Relaxed structures: Ia-3 Ho2O3(110) on Fm-3m ZrO2(110)

1 cell of Ho2O3(110) on 4 of ZrO2(110), with [1-11] along [1-1-1]; the film is strained by −3.2% and −3.2% in the plane and +3.3% along its normal. The learned potential PET-MAD placed the film on the substrate, for up to three pairs of terminations. DFT then relaxed up to 6 Å on each side of the interface, with the rest of the substrate held and the rest of the film rigid, and the same atoms of each slab alone.

The interface (40 Ho, 148 O and 44 Zr atoms), relaxed in r2SCAN+rVV10:
232
Lattice="7.1852 5.0807 0 -7.1852 5.0807 0 0 0 51.2" pbc="T T F"
O -5.389 3.863 6.849
O -1.797 3.863 6.849
O 1.796 3.863 6.849
O 5.388 3.863 6.849
O -5.389 6.308 6.849
O -1.796 6.308 6.849
O 1.796 6.308 6.849
O 5.389 6.308 6.849
Zr -3.592 5.079 7.113
Zr 0.001 5.079 7.113
Zr 3.593 5.079 7.113
Zr 0.001 10.16 7.113
Zr -1.795 2.539 8.503
Zr 1.798 2.539 8.503
Zr -1.795 7.62 8.503
Zr 1.798 7.62 8.503
O 0.001 1.272 8.686
O -3.591 3.796 8.685
O 0.002 3.796 8.685
O 3.594 3.796 8.685
O -3.592 6.353 8.686
O 0.001 6.353 8.686
O 3.593 6.353 8.686
O 0.002 8.877 8.685
O -1.796 1.271 10.479
O 1.797 1.271 10.479
O -5.389 3.819 10.48
O -1.796 3.819 10.48
O 1.797 3.819 10.48
O 5.389 3.819 10.48
O -1.796 6.352 10.479
O 1.797 6.352 10.479
Zr 0 0 10.553
Zr -3.593 5.081 10.553
Zr 0 5.081 10.553
Zr 3.592 5.081 10.553
O 0 1.27 12.268
Zr -1.796 2.54 12.268
Zr 1.796 2.54 12.268
O -3.593 3.811 12.268
O 0 3.811 12.268
O 3.593 3.811 12.268
O -3.593 6.351 12.268
O 0 6.351 12.268
O 3.593 6.351 12.268
Zr -1.796 7.621 12.268
Zr 1.796 7.621 12.268
O 0 8.891 12.268
Zr 0 0 14.064
O -1.796 1.27 14.064
O 1.796 1.27 14.064
O -5.389 3.811 14.064
O -1.796 3.811 14.064
O 1.796 3.811 14.064
O 5.389 3.811 14.064
Zr -3.593 5.081 14.064
Zr 0 5.081 14.064
Zr 3.593 5.081 14.064
O -1.796 6.351 14.064
O 1.796 6.351 14.064
O 0 1.27 15.861
Zr -1.796 2.54 15.861
Zr 1.796 2.54 15.861
O -3.593 3.811 15.861
O 0 3.811 15.861
O 3.593 3.811 15.861
O -3.593 6.351 15.861
O 0 6.351 15.861
O 3.593 6.351 15.861
Zr -1.796 7.621 15.861
Zr 1.796 7.621 15.861
O 0 8.891 15.861
Zr 0 0 17.657
O -1.796 1.27 17.657
O 1.796 1.27 17.657
O -5.389 3.811 17.657
O -1.796 3.811 17.657
O 1.796 3.811 17.657
O 5.389 3.811 17.657
Zr -3.593 5.081 17.657
Zr 0 5.081 17.657
Zr 3.593 5.081 17.657
O -1.796 6.351 17.657
O 1.796 6.351 17.657
O 0 1.27 19.453
Zr -1.796 2.54 19.453
Zr 1.796 2.54 19.453
O -3.593 3.811 19.453
O 0 3.811 19.453
O 3.593 3.811 19.453
O -3.593 6.351 19.453
O 0 6.351 19.453
O 3.593 6.351 19.453
Zr -1.796 7.621 19.453
Zr 1.796 7.621 19.453
O 0 8.891 19.453
O 1.771 3.661 21.234
Zr -3.561 5.043 21.224
Zr 3.56 5.033 21.193
Zr 0.019 5.085 21.243
O 5.283 6.191 21.245
O -1.742 3.678 21.258
Zr 7.167 5.081 21.286
O -5.263 6.199 21.288
O -1.843 6.216 21.296
O 1.832 6.209 21.259
O -1.707 8.725 21.276
O 1.674 8.736 21.291
O 0.007 1.545 22.709
Zr -1.768 2.513 23.029
O -3.672 3.991 23.001
O 3.648 3.983 22.972
O -0.007 6.514 22.999
Zr 1.828 2.496 23.067
O 0.114 3.953 23.087
Zr -1.806 7.672 23.14
Zr 1.746 7.706 23.125
O 3.529 6.551 23.21
O -0.091 9.087 23.241
O -3.526 6.526 23.314
O -1.854 3.731 24.706
O 5.567 6.221 24.748
O 1.547 1.117 24.762
Zr 0.018 5.021 24.769
Zr 3.595 5.188 24.771
O 2.05 3.717 24.897
Zr -3.613 5.012 24.892
O 1.864 8.803 24.898
O 1.654 6.252 25.044
O 5.12 3.74 25.056
O -1.58 6.235 25.07
Zr -0.021 9.942 25.156
Ho 1.625 2.45 26.592
Ho -1.766 2.486 26.584
O -3.503 3.784 26.635
O -0.046 4.035 26.615
O 0.054 8.568 26.739
O 3.729 5.96 26.815
O -3.745 6.364 26.775
Ho -1.874 7.532 26.838
Ho 1.993 7.541 26.887
O -0.033 1.081 27.002
Ho -3.356 4.941 28.485
O 1.949 3.392 28.578
O 5.154 3.878 28.555
O -1.499 6.224 28.624
Ho 0.021 4.658 28.723
O 1.504 6.261 28.736
Ho -0.02 9.801 28.703
O -1.839 3.343 28.799
O -5.214 3.875 28.831
Ho 3.386 5.061 28.914
O 0.046 1.175 30.276
O -3.753 6.04 30.398
Ho -2.017 7.524 30.354
O 3.738 6.544 30.519
Ho 1.805 2.484 30.624
Ho 1.784 7.556 30.58
O -0.162 8.587 30.675
O 0.162 3.997 30.849
Ho -1.591 2.521 30.866
O 3.547 3.808 30.915
Ho -6.987 5.02 32.244
O -5.08 3.799 32.405
O 1.583 6.162 32.359
O -1.688 6.633 32.373
Ho 3.593 5.308 32.514
Ho -3.595 5.391 32.518
O -2.109 3.798 32.63
O 1.682 1.556 32.661
O 5.597 6.162 32.674
Ho -0.202 5.014 32.789
O 3.625 3.782 34.109
Ho 1.598 7.609 34.162
O -0.159 9.083 34.199
Ho -1.8 2.477 34.433
O 0.144 3.506 34.368
Ho -1.8 7.56 34.433
O 3.439 6.531 34.501
Ho 1.987 2.429 34.704
O -3.441 6.035 34.666
O -0.043 6.256 34.755
Ho 3.786 5.022 36.076
O -1.491 1.156 36.236
O -2.011 3.875 36.192
O 1.904 8.483 36.206
Ho -0.005 9.726 36.348
Ho -0.008 4.732 36.351
O 1.48 1.159 36.463
O 2.001 3.879 36.507
O -1.912 8.484 36.493
Ho -3.797 5.021 36.623
O 0.032 6.256 37.944
Ho -1.992 2.422 37.995
O 3.435 6.036 38.035
O -3.449 6.534 38.198
Ho 1.792 2.482 38.267
O -0.154 3.506 38.337
Ho 1.794 7.559 38.266
Ho -1.605 7.614 38.536
O 0.152 9.082 38.498
O -3.63 3.781 38.588
Ho 0.2 5.038 39.941
O -5.591 6.149 40.034
O -1.678 1.547 40.055
O 2.106 3.805 40.072
Ho -3.58 5.292 40.215
Ho 3.588 5.399 40.197
O 5.084 3.798 40.333
O -1.59 6.178 40.376
O 1.685 6.674 40.387
Ho 6.984 4.996 40.457
Ho 1.631 2.524 41.845
O -3.553 3.758 41.858
O -0.136 3.993 41.895
O 0.145 8.607 42.13
Ho -1.792 2.454 42.157
O -3.743 6.492 42.201
Ho -1.816 7.547 42.248
O -0.013 1.171 42.444
O 3.736 5.96 42.383
Ho 1.973 7.485 42.552
Ho -3.314 4.927 43.756
O -1.474 6.119 43.812
O 1.927 3.366 43.885
Ho 0.03 9.837 43.941
O 5.255 3.957 44.048
Ho -0.004 4.599 44.011
O -1.83 3.312 44.18
Ho 3.323 4.889 44.226
O 1.574 6.139 44.215
O -5.211 4.059 44.256

The strained slab of Ia-3 Ho2O3(110) alone (40 Ho and 60 O atoms), relaxed in r2SCAN+rVV10:
100
Lattice="7.1852 5.0807 0 -7.1852 5.0807 0 0 0 32" pbc="T T F"
O -3.519 3.739 7.172
O -0.118 3.993 7.246
Ho 1.514 2.57 7.331
O -3.739 6.713 7.388
O 0.145 8.352 7.359
Ho -1.822 2.496 7.542
Ho -1.806 7.643 7.599
O 3.781 6.053 7.741
O 0.031 1.232 7.828
Ho 2.064 7.54 7.759
Ho -3.425 5.071 8.9
O 1.883 3.413 9.234
O 5.183 3.884 9.214
O -1.529 6.278 9.193
Ho -0.018 4.691 9.333
Ho 0.028 9.798 9.284
O -1.916 3.443 9.485
O -5.157 3.871 9.467
O 1.488 6.248 9.506
Ho 3.376 5.055 9.624
O 0.033 1.161 10.925
O -3.755 6.035 11.004
Ho -2.011 7.508 11.018
O 3.749 6.542 11.201
Ho 1.789 2.47 11.273
Ho 1.806 7.581 11.27
O -0.148 8.585 11.318
Ho -1.591 2.535 11.523
O 0.148 4.005 11.488
O 3.558 3.776 11.592
Ho -6.986 5.024 12.898
O 1.584 6.166 13.013
O -1.687 6.637 13.027
O -5.079 3.803 13.06
Ho 3.594 5.312 13.169
Ho -3.593 5.396 13.173
O 1.683 1.56 13.315
O -2.108 3.802 13.285
O 5.598 6.166 13.329
Ho -0.201 5.018 13.444
O 3.626 3.786 14.764
Ho 1.599 7.613 14.816
O -0.157 9.088 14.854
O 0.145 3.511 15.022
Ho -1.798 2.481 15.088
Ho -1.799 7.564 15.087
O 3.44 6.536 15.155
O -3.44 6.039 15.32
Ho 1.988 2.433 15.359
O -0.042 6.26 15.41
Ho 3.787 5.027 16.731
O -2.01 3.879 16.847
O -1.49 1.161 16.891
O 1.905 8.488 16.861
Ho -0.007 4.736 17.005
Ho -0.004 9.731 17.002
O 1.481 1.163 17.118
O -1.911 8.488 17.148
O 2.002 3.883 17.162
Ho -3.796 5.025 17.277
Ho -1.99 2.427 18.65
O 0.033 6.261 18.598
O 3.436 6.04 18.689
Ho 1.794 2.486 18.921
O -3.448 6.538 18.853
Ho 1.796 7.563 18.92
O -0.152 3.51 18.991
O -3.629 3.786 19.242
Ho -1.604 7.618 19.191
O 0.153 9.086 19.152
Ho 0.201 5.042 20.595
O -1.677 1.551 20.71
O 2.107 3.809 20.727
O -5.59 6.154 20.688
Ho -3.579 5.296 20.87
Ho 3.589 5.403 20.852
O 5.085 3.802 20.987
O -1.589 6.183 21.03
O 1.687 6.678 21.041
Ho 6.985 5 21.111
Ho 1.632 2.529 22.499
O -3.551 3.762 22.512
O -0.135 3.998 22.549
Ho -1.791 2.458 22.811
O 0.146 8.611 22.785
O -3.742 6.497 22.855
Ho -1.815 7.551 22.903
O 3.737 5.965 23.037
O -0.011 1.175 23.098
Ho 1.974 7.489 23.207
Ho -3.313 4.931 24.41
O 1.928 3.37 24.539
O -1.473 6.123 24.466
Ho 0.031 9.841 24.596
O 5.256 3.961 24.703
Ho -0.003 4.603 24.665
O -1.829 3.316 24.835
O -5.21 4.063 24.91
Ho 3.324 4.893 24.881
O 1.575 6.143 24.869

The interface (40 Ho, 148 O and 44 Zr atoms), relaxed in r2SCAN+rVV10:
232
Lattice="7.1852 5.0807 0 -7.1852 5.0807 0 0 0 51.2" pbc="T T F"
O -5.389 3.863 6.824
O -1.797 3.863 6.824
O 1.796 3.863 6.824
O 5.388 3.863 6.824
O -5.389 6.308 6.824
O -1.796 6.308 6.824
O 1.796 6.308 6.824
O 5.389 6.308 6.824
Zr -3.592 5.079 7.088
Zr 0.001 5.079 7.088
Zr 3.593 5.079 7.088
Zr 0.001 10.16 7.088
Zr -1.795 2.539 8.478
Zr 1.798 2.539 8.478
Zr -1.795 7.62 8.478
Zr 1.798 7.62 8.478
O 0.001 1.272 8.661
O -3.591 3.796 8.66
O 0.002 3.796 8.66
O 3.594 3.796 8.66
O -3.592 6.353 8.661
O 0.001 6.353 8.661
O 3.593 6.353 8.661
O 0.002 8.877 8.66
Zr 0 0 10.528
O -1.796 1.271 10.454
O 1.797 1.271 10.454
O -5.389 3.819 10.454
O -1.796 3.819 10.454
O 1.797 3.819 10.454
O 5.389 3.819 10.454
Zr -3.593 5.081 10.528
Zr 0 5.081 10.528
Zr 3.592 5.081 10.528
O -1.796 6.352 10.454
O 1.797 6.352 10.454
O 0 1.27 12.243
Zr -1.796 2.54 12.243
Zr 1.796 2.54 12.243
O -3.593 3.811 12.243
O 0 3.811 12.243
O 3.593 3.811 12.243
O -3.593 6.351 12.243
O 0 6.351 12.243
O 3.593 6.351 12.243
Zr -1.796 7.621 12.243
Zr 1.796 7.621 12.243
O 0 8.891 12.243
Zr 0 0 14.039
O -1.796 1.27 14.039
O 1.796 1.27 14.039
O -5.389 3.811 14.039
O -1.796 3.811 14.039
O 1.796 3.811 14.039
O 5.389 3.811 14.039
Zr -3.593 5.081 14.039
Zr 0 5.081 14.039
Zr 3.593 5.081 14.039
O -1.796 6.351 14.039
O 1.796 6.351 14.039
O 0 1.27 15.836
Zr -1.796 2.54 15.836
Zr 1.796 2.54 15.836
O -3.593 3.811 15.836
O 0 3.811 15.836
O 3.593 3.811 15.836
O -3.593 6.351 15.836
O 0 6.351 15.836
O 3.593 6.351 15.836
Zr -1.796 7.621 15.836
Zr 1.796 7.621 15.836
O 0 8.891 15.836
Zr 0 0 17.632
O -1.796 1.27 17.632
O 1.796 1.27 17.632
O -5.389 3.811 17.632
O -1.796 3.811 17.632
O 1.796 3.811 17.632
O 5.389 3.811 17.632
Zr -3.593 5.081 17.632
Zr 0 5.081 17.632
Zr 3.593 5.081 17.632
O -1.796 6.351 17.632
O 1.796 6.351 17.632
O 0 1.27 19.428
Zr -1.796 2.54 19.428
Zr 1.796 2.54 19.428
O -3.593 3.811 19.428
O 0 3.811 19.428
O 3.593 3.811 19.428
O -3.593 6.351 19.428
O 0 6.351 19.428
O 3.593 6.351 19.428
Zr -1.796 7.621 19.428
Zr 1.796 7.621 19.428
O 0 8.891 19.428
O -1.796 3.678 21.202
O 1.791 3.663 21.243
Zr -0.001 5.048 21.179
Zr 3.582 5.059 21.18
O -5.407 6.204 21.195
O -1.786 6.226 21.238
O 1.784 6.203 21.176
O -1.817 8.763 21.204
Zr -0.002 10.159 21.242
Zr -3.573 5.077 21.258
O 5.413 6.229 21.284
O 1.824 8.769 21.29
O -3.638 6.504 22.943
O -0.017 3.908 23.004
O 3.573 3.932 22.987
O 0.003 6.47 22.995
O 3.561 6.504 22.967
Zr -1.855 7.616 23.027
Zr 1.762 7.624 23.029
O 0.079 1.377 23.074
Zr -1.748 2.54 23.076
Zr 1.815 2.509 23.085
O -3.392 3.966 23.137
O -0.122 9.008 23.072
Zr 3.612 5.158 24.643
Zr -0.027 5.1 24.688
O -1.818 6.188 24.681
O 1.778 6.198 24.721
O 5.371 6.222 24.684
O 1.814 8.737 24.724
O 5.197 3.703 24.936
O -5.309 6.109 24.856
Zr 0.037 10.123 24.879
O 1.784 3.67 24.979
Zr -3.577 4.925 25.002
O -1.582 3.693 25.081
O -0.097 1.298 26.619
O 3.62 5.872 26.642
Ho 1.787 7.312 26.605
Ho -1.622 7.455 26.574
Ho 1.815 2.258 26.737
O -0.033 5.897 26.738
O 0.153 8.828 26.662
Ho -1.963 2.395 26.832
O -3.78 3.721 26.756
O -3.452 6.325 26.812
O 1.848 3.746 28.342
Ho 6.973 4.988 28.42
O -1.616 3.981 28.502
O -2.01 8.577 28.455
Ho -3.582 4.975 28.622
Ho 3.564 5.085 28.7
O -5.517 6.039 28.719
O 1.912 6.629 28.819
Ho 0.206 5.079 28.869
O 5.352 6.351 28.922
Ho 2.013 2.48 30.275
O -3.788 3.614 30.388
O -3.27 6.324 30.416
O 0.103 9.174 30.426
Ho -1.774 2.786 30.523
O -0.305 6.34 30.644
Ho -1.804 7.924 30.569
O 0.222 3.641 30.685
O 3.474 4.092 30.721
Ho 1.585 7.571 30.815
O -1.752 1.253 32.133
O 1.65 1.474 32.224
Ho -3.778 5.08 32.186
O 1.953 6.058 32.392
O -1.937 4.002 32.525
Ho 0.009 5.029 32.458
Ho 0.009 10.112 32.457
Ho 3.796 4.981 32.729
O -1.632 8.586 32.69
O 1.766 8.808 32.78
Ho -1.59 2.493 34.101
O -3.472 5.955 34.231
O -0.202 6.427 34.217
O 0.318 3.708 34.26
Ho 1.803 2.117 34.372
Ho 1.801 7.283 34.375
O -0.103 0.874 34.518
O 3.289 3.711 34.487
O 3.809 6.431 34.531
Ho -1.988 7.572 34.647
Ho -0.183 4.974 36.019
O 1.841 8.808 35.968
O -1.942 3.506 36.059
O 5.545 4.005 36.223
Ho -3.582 5.03 36.29
Ho 3.601 5.034 36.291
O 1.655 6.058 36.361
O 1.961 1.473 36.522
Ho -6.982 5.085 36.561
O -1.821 6.333 36.612
Ho 2.007 7.572 37.934
O 3.392 3.633 38.049
O 0.121 4.104 38.063
O 3.914 6.35 38.096
Ho -1.786 2.862 38.209
Ho -1.784 7.86 38.205
O -0.3 1.269 38.321
O -3.694 4.107 38.351
O 0.221 8.713 38.365
Ho 1.607 2.485 38.48
O -1.764 6.323 39.81
Ho 3.404 5.094 39.89
O 1.661 6.567 39.924
Ho 0.013 5.02 40.137
O -5.236 6.054 40.089
Ho 0.002 10.128 40.145
O 5.246 4.007 40.199
O -1.632 3.482 40.41
Ho -3.383 4.962 40.397
O 1.775 3.711 40.485
Ho -1.588 7.606 41.806
O 0.317 8.793 41.923
O -0.217 1.332 41.968
O 3.718 5.96 41.969
Ho 1.821 7.225 42.113
Ho 1.774 2.206 42.158
O -0.098 5.936 42.204
O -3.388 6.431 42.215
O -3.85 3.739 42.253
Ho -1.949 2.534 42.543
O 1.78 3.764 43.67
Ho 6.943 4.985 43.716
O -1.961 8.573 43.734
Ho -3.571 5.119 43.872
Ho 3.632 5.032 43.952
O -1.654 4.167 44.112
O -5.517 5.834 44.118
Ho 0.279 5.118 44.154
O 1.906 6.554 44.233
O 5.343 6.28 44.286

The strained slab of Ia-3 Ho2O3(110) alone (40 Ho and 60 O atoms), relaxed in r2SCAN+rVV10:
100
Lattice="7.1852 5.0807 0 -7.1852 5.0807 0 0 0 32" pbc="T T F"
O -0.183 1.534 7.198
O 3.627 5.884 7.249
Ho -1.515 7.474 7.227
O 0.248 8.704 7.248
O -3.437 6.528 7.402
Ho 1.808 7.156 7.45
Ho 1.775 2.204 7.498
O -3.916 3.586 7.628
O -0.142 5.962 7.57
Ho -2.081 2.394 7.691
O 1.821 3.719 8.948
Ho 7.006 4.981 8.868
O -1.93 8.546 9.03
Ho -3.547 5.03 9.15
O -1.634 3.967 9.205
Ho 3.594 5.001 9.25
O -5.521 6.079 9.274
O 1.95 6.519 9.522
Ho 0.183 5.059 9.56
O 5.333 6.317 9.551
Ho 2.021 2.473 10.926
O -3.8 3.653 10.996
O 0.12 9.214 10.992
O -3.272 6.354 11.053
Ho -1.807 2.782 11.168
Ho -1.78 7.943 11.181
O 0.214 3.612 11.342
O 3.481 4.084 11.323
O -0.303 6.355 11.296
Ho 1.596 7.595 11.437
O -1.751 1.253 12.755
O 1.651 1.474 12.845
Ho -3.777 5.08 12.808
O 1.954 6.058 13.014
O -1.936 4.003 13.146
Ho 0.011 5.029 13.079
Ho 0.01 10.112 13.079
O -1.631 8.586 13.312
Ho 3.797 4.981 13.35
O 1.768 8.808 13.401
Ho -1.589 2.494 14.722
O -0.201 6.427 14.838
O 0.319 3.708 14.882
O -3.471 5.955 14.852
Ho 1.805 2.117 14.994
Ho 1.802 7.284 14.996
O -0.102 0.875 15.139
O 3.29 3.711 15.109
O 3.811 6.431 15.153
Ho -1.987 7.573 15.269
Ho -0.182 4.974 16.641
O 1.842 8.808 16.589
O -1.94 3.507 16.681
O 5.547 4.005 16.844
Ho -3.581 5.03 16.912
Ho 3.602 5.034 16.913
O 1.657 6.058 16.982
O 1.962 1.473 17.144
Ho -6.98 5.085 17.182
O -1.82 6.333 17.233
Ho 2.008 7.572 18.556
O 3.393 3.633 18.671
O 0.122 4.104 18.685
O 3.915 6.351 18.718
Ho -1.784 2.863 18.83
Ho -1.782 7.86 18.827
O -0.299 1.269 18.943
O -3.693 4.108 18.973
O 0.222 8.713 18.986
Ho 1.608 2.485 19.102
O -1.762 6.323 20.431
Ho 3.405 5.094 20.511
O 1.662 6.568 20.546
O -5.234 6.054 20.71
O 5.247 4.007 20.82
Ho 0.014 5.02 20.759
Ho 0.004 10.128 20.766
O -1.631 3.482 21.032
Ho -3.382 4.963 21.018
O 1.776 3.711 21.107
Ho -1.587 7.606 22.428
O 0.319 8.793 22.545
O -0.216 1.332 22.59
O 3.719 5.96 22.591
Ho 1.823 7.225 22.735
Ho 1.775 2.206 22.78
O -0.097 5.936 22.826
O -3.386 6.431 22.837
O -3.849 3.739 22.875
Ho -1.948 2.534 23.164
O 1.782 3.765 24.291
Ho 6.944 4.985 24.337
O -1.96 8.573 24.356
Ho -3.57 5.119 24.493
Ho 3.633 5.032 24.574
O -1.653 4.167 24.733
O -5.515 5.834 24.74
Ho 0.281 5.118 24.776
O 5.344 6.281 24.908
O 1.907 6.554 24.855
